Relaxed structures from a DFT study of these cases:
- a C dangling bond (backed by three Si) with added F near the interface of SiO2 on the polar faces of 4H-SiC (model 3)
- a C dangling bond (backed by three Si) near the interface of SiO2 on the polar faces of 4H-SiC (model 3)

They can include metastable forms and reference structures, such as a clean host or a free molecule. Learned potentials proposed many of the starting structures, and made any amorphous part.

A periodic cell (C91FH7O62Si119, charge -1, net moment 1 μB), relaxed in r2SCAN:
280
Lattice="11.0972 0 0 -0.4268 11.089 0 -0.2774 0.1456 26.3739" pbc="T T T"
C 4.142 4.507 0.617
C 3.259 7.493 0.591
C 0.014 0.056 0.713
C 8.022 0.788 0.657
C 10.134 3.018 0.725
C 7.142 3.764 0.672
C 1.153 5.234 0.739
C 5.487 9.654 0.672
C 5.014 1.548 0.764
C 9.291 5.974 0.795
C 6.307 6.711 0.77
C 0.315 8.183 0.773
C 8.486 8.979 0.809
C 2.387 10.437 0.78
C 2.022 2.267 0.931
Si 9.778 1.262 1.242
Si 6.762 2.035 1.316
Si 3.709 2.8 1.313
Si 0.74 3.499 1.311
Si 8.859 4.242 1.311
Si 5.858 4.983 1.306
Si 2.864 5.747 1.258
Si 8.022 7.209 1.345
Si 4.999 7.945 1.295
Si 2.01 8.687 1.339
Si 4.153 10.876 1.28
Si -0.107 6.468 1.354
Si 10.215 9.468 1.377
Si 7.159 10.189 1.358
Si 1.609 0.588 1.516
C 9.725 1.283 3.19
C 6.729 2.028 3.208
C 3.751 2.785 3.229
C 0.739 3.52 3.236
C 8.855 4.244 3.216
C 5.866 4.986 3.203
C 2.884 5.738 3.179
C -0.1 6.471 3.246
C 8.014 7.223 3.234
C 5.004 7.948 3.198
C 2.033 8.681 3.241
C 7.157 10.17 3.237
C 4.16 10.897 3.199
C 10.166 9.433 3.269
C 1.609 0.554 3.357
Si 6.295 0.304 3.842
Si 8.448 2.514 3.831
Si 5.452 3.267 3.843
Si 2.452 4.011 3.835
Si 7.58 5.482 3.836
Si 4.583 6.22 3.827
Si 6.72 8.439 3.842
Si 3.327 1.058 3.872
Si 0.316 1.8 3.879
Si 10.565 4.746 3.856
Si 1.608 6.958 3.855
Si 9.726 7.708 3.869
Si 3.733 9.176 3.85
Si 0.762 9.91 3.912
Si 8.877 10.663 3.857
C 6.299 0.3 5.743
C 8.441 2.517 5.739
C 5.454 3.263 5.741
C 2.462 4.009 5.744
C 7.581 5.482 5.739
C 4.589 6.22 5.732
C 6.721 8.433 5.743
C 3.326 1.049 5.769
C 0.323 1.792 5.777
C 10.571 4.749 5.759
C 1.612 6.959 5.759
C 9.721 7.702 5.768
C 3.739 9.178 5.754
C 0.76 9.91 5.803
C 8.868 10.653 5.761
Si 1.61 0.558 6.395
Si 9.718 1.289 6.377
Si 6.73 2.026 6.355
Si 3.743 2.778 6.367
Si 0.757 3.518 6.38
Si 8.866 4.249 6.357
Si 5.871 4.991 6.355
Si 2.887 5.728 6.374
Si -0.094 6.472 6.384
Si 8.01 7.207 6.365
Si 5.014 7.941 6.368
Si 2.038 8.678 6.4
Si 10.145 9.422 6.402
Si 7.157 10.154 6.366
Si 4.169 10.899 6.378
C 6.726 2.019 8.242
C 8.874 4.25 8.245
C 5.867 4.99 8.246
C 1.608 0.556 8.299
C 9.72 1.282 8.261
C 3.737 2.774 8.256
C 0.763 3.515 8.278
C 2.885 5.728 8.272
C -0.087 6.478 8.282
C 8.017 7.206 8.256
C 5.013 7.936 8.264
C 2.037 8.679 8.299
C 10.148 9.423 8.303
C 7.16 10.143 8.261
C 4.165 10.894 8.268
Si 7.159 3.754 8.841
Si 10.993 0.059 8.931
Si 8.013 0.783 8.867
Si 5.007 1.538 8.876
Si 2.043 2.284 8.919
Si 10.15 3.004 8.878
Si 4.155 4.491 8.891
Si 1.183 5.241 8.914
Si 9.303 5.981 8.883
Si 6.311 6.716 8.873
Si 3.309 7.442 8.923
Si 0.332 8.199 8.945
Si 8.447 8.918 8.921
Si 5.448 9.66 8.887
Si 2.46 10.405 8.918
C 8.006 0.769 10.743
C 7.164 3.754 10.708
C -0.11 0.065 10.848
C 4.998 1.534 10.765
C 2.048 2.288 10.834
C 10.151 2.992 10.762
C 4.149 4.489 10.789
C 1.179 5.242 10.82
C 9.321 5.983 10.774
C 6.321 6.715 10.755
C 3.302 7.434 10.839
C 8.459 8.906 10.841
C 5.446 9.65 10.777
C 2.459 10.406 10.819
C 0.34 8.21 10.873
Si 6.725 2.02 11.293
Si 8.883 4.246 11.317
Si 5.878 4.985 11.315
Si 1.61 0.559 11.446
Si 9.671 1.292 11.433
Si 0.742 3.515 11.419
Si 8.027 7.16 11.442
Si 5.026 7.919 11.399
Si 7.158 10.138 11.396
Si 4.175 10.891 11.401
Si 3.763 2.779 11.474
Si 2.875 5.702 11.481
Si -0.083 6.479 11.47
Si 2.053 8.697 11.499
Si 10.153 9.438 11.521
C 6.72 1.998 13.105
C 8.91 4.256 13.141
C 5.862 4.988 13.133
C 1.612 0.589 13.332
C 0.713 3.519 13.302
C 5.033 7.882 13.276
C 7.144 10.111 13.275
C 4.197 10.884 13.289
C 9.618 1.3 13.363
C 2.87 5.677 13.446
C -0.057 6.488 13.395
C 8.033 7.112 13.373
C 2.086 8.723 13.44
C 3.796 2.782 13.461
C 10.16 9.462 13.488
Si 6.33 0.336 13.79
Si 3.366 1.024 13.932
Si 0.245 1.795 13.851
Si 8.289 2.656 13.87
Si 5.653 3.302 13.902
Si 10.517 4.759 13.896
Si 7.542 5.267 13.892
Si 4.638 6.139 13.875
Si 6.745 8.353 13.856
Si 1.657 6.996 14.047
Si 9.721 7.685 14.026
Si 3.86 9.161 13.977
Si 8.783 10.661 14.01
Si 2.392 3.914 14.053
Si 0.812 9.994 14.079
C 7.17 3.731 15.121
O 6.461 0.559 15.408
O 0.099 1.857 15.465
O 10.208 4.818 15.527
O 4.862 5.931 15.486
H 9.707 7.652 15.51
O 6.709 8.245 15.482
O 3.428 0.838 15.556
O 4.231 9.139 15.612
O 8.465 10.67 15.646
O 2.053 3.632 15.688
O 1.788 7.191 15.685
O 1.018 10.241 15.726
H 7.177 3.724 16.206
Si 1.018 2.639 16.535
Si 5.553 8.734 16.509
Si 7.121 11.097 16.475
Si 2.406 0.158 16.612
Si 10.511 4.869 17.114
Si 4.724 6.024 17.087
Si 1.875 6.736 17.238
O 6.304 9.941 17.292
O 1.712 1.44 17.352
O 7.942 1.177 17.497
O -0.001 3.414 17.523
O 3.187 5.847 17.497
O 0.599 5.851 17.497
O 5.219 7.515 17.518
O 5.527 4.833 17.802
O 2.727 10.511 17.825
O 9.324 5.48 18.032
O 1.838 7.829 18.424
Si 7.644 1.639 19.001
O 7.071 3.153 19.022
Si 5.746 4.063 19.211
O 10.524 7.602 19.445
Si 2.602 10.494 19.444
Si 9.633 6.227 19.472
O 4.492 3.123 19.617
O 6.563 0.652 19.709
Si 0.927 8.178 19.737
O 9.035 1.571 19.826
O 3.857 9.571 19.914
O 1.178 9.789 19.854
O 8.184 6.641 20.037
O 3.092 0.899 20.078
O 10.417 5.103 20.349
O 5.985 5.184 20.345
O 5.891 7.832 20.539
Si 3.87 2.149 20.774
Si 6.779 6.51 20.817
Si 4.789 8.903 21.06
O 1.384 7.561 21.168
Si 6.307 0.574 21.325
Si 9.105 1.622 21.445
O 5.056 1.525 21.682
O 2.945 3.029 21.746
Si 10.387 4.453 21.837
O 5.588 10.133 21.762
O 9.486 3.119 21.876
O 10.136 0.536 22.04
O 7.628 1.21 22.003
O 2.848 5.664 22.114
O 3.816 8.112 22.064
Si 2.486 7.231 22.316
O 0.737 4.162 22.441
O 7.105 6.312 22.391
Si 2.332 4.217 22.653
O 9.661 5.559 22.745
O 8.476 9.575 23.185
Si 8.279 5.95 23.44
Si 9.427 10.875 23.451
O 2 7.565 23.859
O 2.76 4.157 24.221
O -0.313 10.456 24.191
O 8.629 7.246 24.317
O 9.02 0.759 24.438
Si 7.94 8.679 24.417
O 7.871 4.832 24.5
O 5.353 4.239 24.586
O 6.342 8.508 24.561
O 6.006 11.026 24.629
O 7.141 2.398 24.651
O 3.898 9.131 24.694
O 4.059 6.412 24.777
O 0.795 1.86 24.956
Si 3.95 4.818 25.118
Si 3.142 7.73 25.058
Si 7.596 0.955 25.167
Si 6.792 3.853 25.188
Si 5.342 9.657 25.19
Si 0.697 0.357 25.382
F 4.638 1.726 25.693
O 8.445 9.406 25.766
O 1.715 10.642 25.751
H 9.934 3.16 26.001
H 0.826 5.367 26.014
H 6.045 6.849 26.05
H 0.029 8.351 26.049
H 9.046 6.138 26.08

A periodic cell (C91FH7O62Si119, charge -2), relaxed in r2SCAN:
280
Lattice="11.0972 0 0 -0.4268 11.089 0 -0.2774 0.1456 26.3739" pbc="T T T"
C 4.129 4.497 0.629
C 3.255 7.487 0.597
C 0.018 0.036 0.704
C 7.999 0.786 0.665
C 10.136 3.01 0.723
C 7.133 3.762 0.682
C 5.488 9.643 0.666
C 4.997 1.553 0.774
C 2.014 2.267 0.81
C 1.146 5.228 0.751
C 9.286 5.972 0.8
C 6.299 6.705 0.77
C 0.309 8.173 0.787
C 8.466 8.976 0.827
C 2.389 10.436 0.779
Si 9.766 1.25 1.214
Si 6.745 2.033 1.32
Si 3.643 2.777 1.306
Si 0.777 3.46 1.292
Si 8.858 4.234 1.308
Si 5.843 4.975 1.307
Si 2.857 5.738 1.261
Si 8.012 7.206 1.346
Si 4.997 7.943 1.291
Si 2.005 8.684 1.337
Si 4.156 10.874 1.269
Si -0.11 6.457 1.363
Si 10.2 9.455 1.383
Si 7.146 10.188 1.369
Si 1.623 0.647 1.461
C 9.723 1.276 3.18
C 6.722 2.027 3.217
C 3.75 2.784 3.238
C 0.729 3.52 3.239
C 8.85 4.241 3.218
C 5.86 4.985 3.209
C 2.878 5.735 3.186
C 8.007 7.219 3.24
C 4.999 7.944 3.201
C 2.028 8.68 3.242
C 4.155 10.895 3.197
C 1.605 0.55 3.333
C -0.107 6.466 3.257
C 10.159 9.429 3.276
C 7.146 10.17 3.251
Si 6.287 0.305 3.843
Si 8.445 2.508 3.823
Si 5.44 3.264 3.843
Si 2.445 4.002 3.83
Si 7.574 5.477 3.834
Si 4.577 6.216 3.826
Si 6.713 8.437 3.842
Si 3.729 9.176 3.845
Si 3.316 1.058 3.859
Si 0.317 1.796 3.862
Si 10.564 4.737 3.855
Si 1.603 6.955 3.853
Si 9.72 7.704 3.869
Si 0.759 9.918 3.898
Si 8.87 10.661 3.853
C 6.293 0.299 5.749
C 8.438 2.513 5.739
C 5.451 3.262 5.749
C 2.456 4.007 5.749
C 7.576 5.478 5.743
C 4.584 6.218 5.737
C 6.716 8.43 5.749
C 3.32 1.045 5.769
C 0.319 1.787 5.774
C 10.565 4.746 5.766
C 1.607 6.957 5.763
C 9.715 7.699 5.773
C 3.734 9.175 5.756
C 0.756 9.907 5.8
C 8.863 10.651 5.763
Si 1.605 0.555 6.388
Si 9.716 1.286 6.372
Si 6.726 2.025 6.353
Si 3.738 2.774 6.361
Si 0.752 3.514 6.374
Si 8.862 4.245 6.355
Si 5.866 4.987 6.354
Si 2.882 5.725 6.371
Si -0.1 6.468 6.382
Si 8.005 7.203 6.364
Si 5.008 7.939 6.366
Si 2.032 8.677 6.395
Si 10.142 9.421 6.396
Si 7.152 10.152 6.364
Si 4.162 10.898 6.375
C 6.723 2.017 8.246
C 8.87 4.246 8.249
C 1.604 0.553 8.3
C 9.717 1.279 8.263
C 3.733 2.771 8.258
C 0.759 3.511 8.28
C 5.863 4.988 8.251
C 2.881 5.726 8.275
C -0.091 6.476 8.286
C 8.013 7.203 8.26
C 5.008 7.934 8.268
C 2.033 8.677 8.301
C 10.145 9.42 8.304
C 7.156 10.14 8.264
C 4.161 10.891 8.271
Si 7.155 3.752 8.842
Si 10.99 0.057 8.928
Si 8.01 0.78 8.866
Si 5.003 1.535 8.874
Si 2.039 2.281 8.917
Si 10.146 3.001 8.877
Si 4.151 4.488 8.889
Si 1.179 5.237 8.913
Si 9.299 5.978 8.883
Si 6.307 6.713 8.873
Si 3.304 7.44 8.922
Si 0.329 8.196 8.944
Si 8.444 8.916 8.919
Si 5.444 9.658 8.886
Si 2.456 10.402 8.916
C 8.004 0.766 10.746
C 7.161 3.751 10.711
C 4.995 1.532 10.767
C 2.044 2.285 10.836
C 10.148 2.989 10.764
C 4.145 4.487 10.792
C 1.175 5.239 10.823
C 9.318 5.981 10.777
C 6.317 6.713 10.758
C 3.298 7.432 10.842
C 8.456 8.904 10.844
C 5.443 9.648 10.78
C 2.456 10.404 10.821
C -0.113 0.062 10.85
C 0.336 8.208 10.876
Si 6.722 2.018 11.293
Si 8.88 4.243 11.318
Si 5.875 4.982 11.315
Si 1.607 0.556 11.446
Si 9.668 1.289 11.434
Si 0.739 3.513 11.419
Si 8.024 7.157 11.443
Si 5.023 7.917 11.4
Si 7.155 10.136 11.397
Si 4.173 10.889 11.402
Si 3.76 2.776 11.473
Si 2.872 5.699 11.481
Si -0.086 6.476 11.472
Si 2.05 8.695 11.5
Si 10.15 9.436 11.522
C 6.718 1.995 13.107
C 8.908 4.253 13.143
C 5.86 4.985 13.134
C 1.61 0.587 13.334
C 0.71 3.516 13.305
C 5.03 7.879 13.279
C 7.142 10.109 13.278
C 4.195 10.882 13.292
C 9.615 1.297 13.365
C 2.869 5.674 13.449
C -0.059 6.485 13.4
C 8.031 7.11 13.375
C 2.084 8.721 13.442
C 3.794 2.779 13.463
C 10.157 9.46 13.492
Si 6.329 0.334 13.795
Si 3.364 1.022 13.933
Si 0.242 1.792 13.853
Si 8.286 2.653 13.872
Si 5.651 3.3 13.903
Si 10.514 4.756 13.902
Si 7.539 5.264 13.893
Si 4.637 6.135 13.878
Si 6.743 8.35 13.857
Si 9.718 7.683 14.029
Si 3.859 9.159 13.979
Si 8.78 10.659 14.015
Si 2.39 3.911 14.055
Si 1.657 6.994 14.051
Si 0.81 9.992 14.081
C 7.168 3.728 15.122
O 6.462 0.56 15.413
O 0.097 1.854 15.467
O 10.203 4.812 15.532
O 4.865 5.925 15.489
H 9.703 7.649 15.512
O 6.708 8.241 15.483
O 3.427 0.836 15.557
O 4.232 9.135 15.614
O 2.052 3.627 15.69
O 1.797 7.192 15.687
O 1.018 10.239 15.729
O 8.461 10.671 15.651
H 7.175 3.719 16.208
Si 1.017 2.635 16.538
Si 5.554 8.73 16.512
Si 7.119 11.101 16.486
Si 2.408 0.155 16.616
Si 10.512 4.867 17.121
Si 4.732 6.014 17.092
Si 1.882 6.732 17.241
O 6.301 9.938 17.293
O 1.711 1.436 17.353
O 7.94 1.175 17.51
O 0 3.41 17.526
O 0.607 5.843 17.486
O 3.193 5.84 17.497
O 5.221 7.509 17.518
O 5.538 4.824 17.803
O 2.733 10.51 17.824
O 9.332 5.478 18.043
O 1.842 7.824 18.425
Si 7.662 1.629 19.028
O 7.094 3.15 19.031
Si 5.767 4.058 19.219
O 10.534 7.595 19.441
Si 2.612 10.492 19.448
Si 9.632 6.226 19.49
O 4.511 3.119 19.619
O 6.563 0.653 19.721
Si 0.931 8.177 19.742
O 9.053 1.535 19.836
O 1.185 9.789 19.848
O 3.86 9.561 19.909
O 8.181 6.655 20.028
O 3.11 0.898 20.075
O 5.995 5.189 20.34
O 10.4 5.105 20.377
O 5.888 7.834 20.531
Si 3.887 2.147 20.78
Si 6.783 6.519 20.824
Si 4.793 8.904 21.066
O 1.39 7.559 21.168
Si 6.326 0.576 21.346
Si 9.151 1.556 21.469
O 5.068 1.53 21.693
O 2.946 3.034 21.732
O 5.576 10.137 21.766
O 9.504 3.079 21.87
Si 10.368 4.429 21.862
O 10.189 0.485 22.025
O 7.645 1.211 22.005
O 2.85 5.664 22.111
O 3.817 8.109 22.062
Si 2.487 7.231 22.324
O 0.735 4.165 22.447
O 7.106 6.321 22.39
Si 2.331 4.219 22.645
O 9.635 5.518 22.783
O 8.496 9.747 23.196
Si 8.272 6.002 23.467
Si 9.669 11.002 23.589
O 2.002 7.561 23.861
O 0.283 1.075 24.209
O 2.744 4.133 24.216
O 8.651 7.325 24.278
Si 7.988 8.792 24.361
O -0.485 9.876 24.443
O 8.987 0.764 24.479
O 7.82 4.913 24.546
O 6.369 8.551 24.49
O 5.331 4.224 24.592
O 5.935 11.07 24.639
O 7.146 2.425 24.655
O 3.908 9.107 24.698
O 4.038 6.387 24.781
Si 3.93 4.794 25.133
Si 3.144 7.717 25.064
Si 7.573 0.958 25.16
Si 6.778 3.868 25.197
Si 5.36 9.653 25.168
Si 0.187 11.088 25.353
F 4.626 1.753 25.703
O 1.748 10.654 25.732
O 8.34 9.449 25.803
H 9.904 3.169 25.996
H 0.821 5.373 26.025
H 6.048 6.853 26.048
H 9.043 6.15 26.085
H -0.006 8.327 26.062

A periodic cell (C91FH7O62Si119), relaxed in r2SCAN:
280
Lattice="11.0972 0 0 -0.4268 11.089 0 -0.2774 0.1456 26.3739" pbc="T T T"
C 4.124 4.487 0.592
C 3.265 7.484 0.584
C 0.031 0.045 0.744
C 8.026 0.786 0.659
C 5.008 1.524 0.742
C 1.948 2.176 0.747
C 10.123 3.007 0.723
C 7.133 3.759 0.662
C 1.149 5.215 0.737
C 5.503 9.645 0.662
C 9.291 5.963 0.789
C 6.305 6.702 0.754
C 0.325 8.167 0.788
C 8.501 8.978 0.815
C 2.404 10.402 0.838
Si 9.767 1.258 1.266
Si 6.754 2.03 1.31
Si 3.688 2.767 1.257
Si 0.717 3.493 1.331
Si 8.844 4.238 1.313
Si 5.846 4.973 1.295
Si 2.862 5.735 1.252
Si 8.022 7.199 1.338
Si 5.006 7.936 1.29
Si 4.176 10.854 1.294
Si -0.111 6.45 1.363
Si 2.019 8.65 1.373
Si 10.221 9.44 1.401
Si 7.167 10.182 1.36
Si 1.615 0.537 1.616
C 9.722 1.269 3.195
C 6.718 2.015 3.197
C 3.712 2.757 3.175
C 0.74 3.492 3.226
C 8.848 4.23 3.21
C 5.854 4.972 3.188
C 2.879 5.723 3.17
C -0.103 6.452 3.248
C 8.01 7.21 3.225
C 5.003 7.936 3.191
C 7.158 10.158 3.234
C 4.161 10.88 3.203
C 2.032 8.659 3.26
C 10.17 9.418 3.28
C 1.607 0.536 3.407
Si 6.296 0.29 3.847
Si 8.435 2.503 3.835
Si 5.43 3.252 3.82
Si 2.448 3.999 3.831
Si 7.57 5.468 3.833
Si 4.578 6.208 3.825
Si 6.717 8.426 3.844
Si 3.334 1.04 3.888
Si 0.304 1.786 3.904
Si 10.558 4.729 3.857
Si 1.604 6.936 3.868
Si 9.719 7.689 3.876
Si 3.735 9.158 3.862
Si 0.76 9.878 3.944
Si 8.873 10.646 3.869
C 6.296 0.286 5.741
C 8.431 2.504 5.734
C 5.437 3.248 5.719
C 2.456 3.994 5.734
C 7.573 5.467 5.731
C 4.582 6.208 5.726
C 6.716 8.42 5.74
C 3.324 1.037 5.773
C 0.315 1.78 5.785
C 10.566 4.731 5.753
C 1.606 6.942 5.763
C 9.715 7.687 5.768
C 3.735 9.164 5.757
C 0.756 9.893 5.818
C 8.864 10.639 5.763
Si 5.861 4.976 6.35
Si 1.605 0.545 6.407
Si 9.708 1.276 6.385
Si 6.719 2.014 6.352
Si 3.736 2.766 6.371
Si 0.751 3.506 6.387
Si 8.858 4.235 6.358
Si 2.883 5.714 6.377
Si -0.1 6.456 6.39
Si 8.003 7.192 6.369
Si 5.01 7.927 6.372
Si 2.036 8.66 6.412
Si 10.138 9.407 6.413
Si 7.152 10.14 6.372
Si 4.167 10.885 6.386
C 6.717 2.01 8.235
C 8.867 4.239 8.241
C 5.859 4.976 8.237
C 1.601 0.545 8.301
C 9.712 1.271 8.261
C 3.73 2.764 8.254
C 0.757 3.505 8.277
C 2.879 5.715 8.269
C -0.094 6.466 8.281
C 8.009 7.194 8.254
C 5.006 7.924 8.262
C 2.031 8.666 8.302
C 10.141 9.41 8.305
C 7.153 10.131 8.26
C 4.159 10.882 8.268
Si 7.152 3.744 8.84
Si 10.985 0.048 8.935
Si 8.004 0.773 8.868
Si 5 1.528 8.877
Si 2.036 2.274 8.924
Si 10.142 2.994 8.88
Si 4.149 4.481 8.893
Si 1.177 5.23 8.918
Si 9.295 5.97 8.886
Si 6.304 6.703 8.873
Si 3.303 7.429 8.927
Si 8.439 8.906 8.925
Si 5.441 9.648 8.889
Si 2.454 10.393 8.922
Si 0.325 8.187 8.95
C 7.998 0.761 10.74
C 7.156 3.746 10.704
C 4.99 1.526 10.761
C 2.04 2.28 10.833
C 10.143 2.984 10.76
C 4.141 4.481 10.787
C 1.171 5.233 10.819
C 9.313 5.975 10.772
C 6.313 6.706 10.752
C 3.294 7.424 10.838
C 8.45 8.896 10.84
C 5.438 9.641 10.775
C 2.45 10.398 10.817
C 10.551 11.145 10.847
C 0.332 8.201 10.872
Si 6.717 2.013 11.292
Si 8.875 4.238 11.319
Si 5.87 4.977 11.316
Si 1.602 0.551 11.447
Si 9.662 1.284 11.434
Si 0.735 3.507 11.42
Si 8.019 7.151 11.445
Si 5.019 7.91 11.4
Si 7.149 10.129 11.396
Si 4.167 10.883 11.399
Si 3.756 2.771 11.475
Si 2.868 5.694 11.483
Si -0.091 6.47 11.472
Si 2.045 8.689 11.5
Si 10.145 9.429 11.523
C 6.712 1.993 13.102
C 8.901 4.249 13.141
C 5.853 4.982 13.133
C 1.603 0.583 13.331
C 0.705 3.513 13.301
C 5.024 7.877 13.274
C 7.136 10.105 13.271
C 4.187 10.879 13.283
C 9.609 1.294 13.361
C 2.862 5.671 13.444
C -0.066 6.482 13.393
C 8.024 7.106 13.373
C 2.077 8.717 13.437
C 3.788 2.777 13.456
C 10.151 9.455 13.488
Si 6.32 0.329 13.783
Si 3.357 1.02 13.926
Si 0.236 1.79 13.852
Si 8.28 2.649 13.87
Si 5.644 3.296 13.901
Si 10.509 4.754 13.896
Si 7.533 5.261 13.892
Si 4.63 6.135 13.874
Si 6.736 8.348 13.856
Si 1.648 6.991 14.045
Si 9.712 7.678 14.027
Si 3.851 9.157 13.973
Si 8.774 10.655 14.008
Si 2.384 3.909 14.052
Si 0.804 9.988 14.078
C 7.161 3.724 15.12
O 6.444 0.55 15.399
O 3.421 0.841 15.55
O 0.089 1.857 15.466
O 10.205 4.818 15.527
O 4.854 5.936 15.486
H 9.698 7.645 15.51
O 6.697 8.248 15.482
O 4.22 9.142 15.607
O 8.454 10.668 15.643
O 2.046 3.63 15.687
O 1.776 7.189 15.683
O 1.014 10.237 15.725
H 7.167 3.717 16.205
Si 1.011 2.638 16.534
Si 5.541 8.742 16.506
Si 7.107 11.096 16.464
Si 2.401 0.16 16.605
Si 10.509 4.872 17.113
Si 4.711 6.039 17.084
Si 1.866 6.741 17.237
O 1.704 1.437 17.35
O 6.293 9.947 17.292
O 7.918 1.193 17.471
O -0.001 3.418 17.525
O 0.587 5.862 17.507
O 3.176 5.851 17.497
O 5.199 7.529 17.52
O 5.525 4.86 17.807
O 2.736 10.52 17.814
O 9.319 5.483 18.033
O 1.837 7.84 18.422
Si 7.618 1.658 18.968
O 7.057 3.172 19.011
Si 5.741 4.09 19.21
O 10.515 7.636 19.428
Si 2.6 10.514 19.429
Si 9.636 6.255 19.454
O 4.486 3.151 19.617
O 6.548 0.67 19.696
Si 0.918 8.208 19.72
O 9.014 1.6 19.788
O 1.171 9.818 19.837
O 3.852 9.595 19.917
O 8.19 6.657 20.034
O 3.086 0.92 20.066
O 10.443 5.154 20.349
O 5.991 5.197 20.358
O 5.894 7.85 20.532
Si 3.867 2.166 20.759
Si 6.785 6.53 20.811
Si 4.79 8.919 21.048
O 1.363 7.611 21.17
Si 6.296 0.589 21.31
Si 9.069 1.683 21.396
O 5.046 1.538 21.677
O 2.938 3.045 21.738
O 9.424 3.183 21.837
Si 10.377 4.483 21.819
O 5.593 10.147 21.758
O 10.143 0.651 22.009
O 7.622 1.221 21.991
O 2.8 5.692 22.099
O 3.818 8.121 22.053
Si 2.471 7.269 22.301
O 0.712 4.119 22.446
O 7.122 6.356 22.39
Si 2.314 4.239 22.621
O 9.678 5.573 22.764
O 8.718 9.643 23.262
Si 8.291 5.985 23.436
Si 9.505 11.051 23.449
O 2.006 7.604 23.856
O -0.12 10.99 24.114
O 2.737 4.163 24.199
O 8.689 7.277 24.304
Si 8.052 8.729 24.422
O 9.064 0.849 24.477
O 7.848 4.883 24.506
O 6.448 8.565 24.54
O 7.151 2.425 24.644
O 5.336 4.225 24.572
O 6.046 11.044 24.622
O 3.962 9.113 24.679
O 4.056 6.409 24.76
Si 3.158 7.739 25.046
Si 3.938 4.818 25.093
Si 7.607 0.989 25.172
Si 6.784 3.877 25.176
Si 5.396 9.662 25.176
Si 0.821 0.378 25.56
F 4.638 1.672 25.669
O 1.352 1.956 25.703
O 8.537 9.431 25.79
O 1.737 10.527 25.79
H 9.881 3.177 25.998
H 0.814 5.353 26.012
H 6.048 6.846 26.033
H 9.049 6.125 26.074
H 0.049 8.325 26.064
